Relaxed structures: Pmc21 ScAlN2(010) [wurtzite (10-10)] on R-3c Al2O3(01-12)

3 cells of ScAlN2(010) on 2 of Al2O3(01-12), with [001] along [2-1-10]; the film is strained by +2.6% and −3.8% in the plane and +0.7% along its normal. The learned potential PET-MAD placed the film on the substrate, for up to three pairs of terminations. DFT then relaxed up to 6 Å on each side of the interface, with the rest of the substrate held and the rest of the film rigid, and the same atoms of each slab alone.

The strained slab of Pmc21 ScAlN2(010) [wurtzite (10-10)] alone (24 Al, 48 N and 24 Sc atoms), relaxed in r2SCAN+rVV10:
96
Lattice="4.7491 0 0 0 10.229 0 0 0 34.56" pbc="T T F"
N 1.543 1.541 6.538
Sc 3.628 1.541 6.503
N 1.543 4.951 6.538
Sc 3.628 4.951 6.503
N 1.543 8.36 6.538
Sc 3.628 8.36 6.503
Al 1.204 3.246 7.375
Al 1.204 6.655 7.375
Al 1.204 10.065 7.375
N 4.024 3.246 7.512
N 4.024 6.655 7.512
N 4.024 10.065 7.512
N 1.647 3.246 9.211
N 1.647 6.656 9.211
N 1.647 10.065 9.211
Al 3.534 3.246 9.328
Al 3.534 6.656 9.328
Al 3.534 10.065 9.328
N 3.85 1.541 10.229
N 3.85 4.951 10.229
N 3.85 8.361 10.229
Sc 1.282 1.541 10.275
Sc 1.282 4.951 10.275
Sc 1.282 8.361 10.274
N 1.472 1.542 12.422
Sc 3.659 1.539 12.374
Sc 3.659 4.949 12.374
N 1.472 4.952 12.422
N 1.472 8.361 12.422
Sc 3.659 8.359 12.374
Al 1.164 3.242 13.347
Al 1.164 6.652 13.347
Al 1.164 10.062 13.347
N 4.022 3.243 13.455
N 4.022 6.653 13.455
N 4.022 10.063 13.455
N 1.647 3.245 15.147
N 1.647 6.655 15.147
N 1.647 10.065 15.147
Al 3.54 3.242 15.256
Al 3.54 6.652 15.256
Al 3.54 10.062 15.256
Sc 1.286 1.54 16.229
N 3.845 1.544 16.181
Sc 1.286 4.95 16.229
N 3.845 4.954 16.181
Sc 1.286 8.36 16.229
N 3.845 8.363 16.181
Sc 3.659 1.539 18.332
Sc 3.659 4.949 18.332
Sc 3.659 8.359 18.332
N 1.472 1.542 18.381
N 1.472 4.952 18.381
N 1.472 8.361 18.381
Al 1.164 3.242 19.306
Al 1.164 6.652 19.306
Al 1.164 10.062 19.306
N 4.022 3.243 19.414
N 4.022 6.653 19.414
N 4.022 10.063 19.414
N 1.647 3.245 21.105
N 1.647 6.655 21.105
N 1.647 10.065 21.105
Al 3.54 3.242 21.215
Al 3.54 6.652 21.215
Al 3.54 10.062 21.215
N 3.845 1.544 22.14
N 3.845 4.954 22.14
N 3.845 8.363 22.14
Sc 1.286 1.54 22.188
Sc 1.286 4.95 22.188
Sc 1.286 8.36 22.188
N 1.468 1.542 24.33
Sc 3.663 1.543 24.284
N 1.468 4.952 24.33
Sc 3.663 4.952 24.284
N 1.468 8.362 24.33
Sc 3.663 8.362 24.284
Al 1.161 3.248 25.232
Al 1.161 6.657 25.232
Al 1.161 10.067 25.232
N 4.02 3.247 25.343
N 4.02 6.657 25.343
N 4.02 10.067 25.343
N 1.65 3.245 27.043
N 1.65 6.655 27.043
N 1.65 10.065 27.043
Al 3.583 3.246 27.182
Al 3.583 6.656 27.182
Al 3.583 10.066 27.182
Sc 1.261 1.541 28.048
N 3.908 1.541 28.029
Sc 1.261 4.95 28.048
N 3.908 4.951 28.029
Sc 1.261 8.36 28.048
N 3.908 8.36 28.029
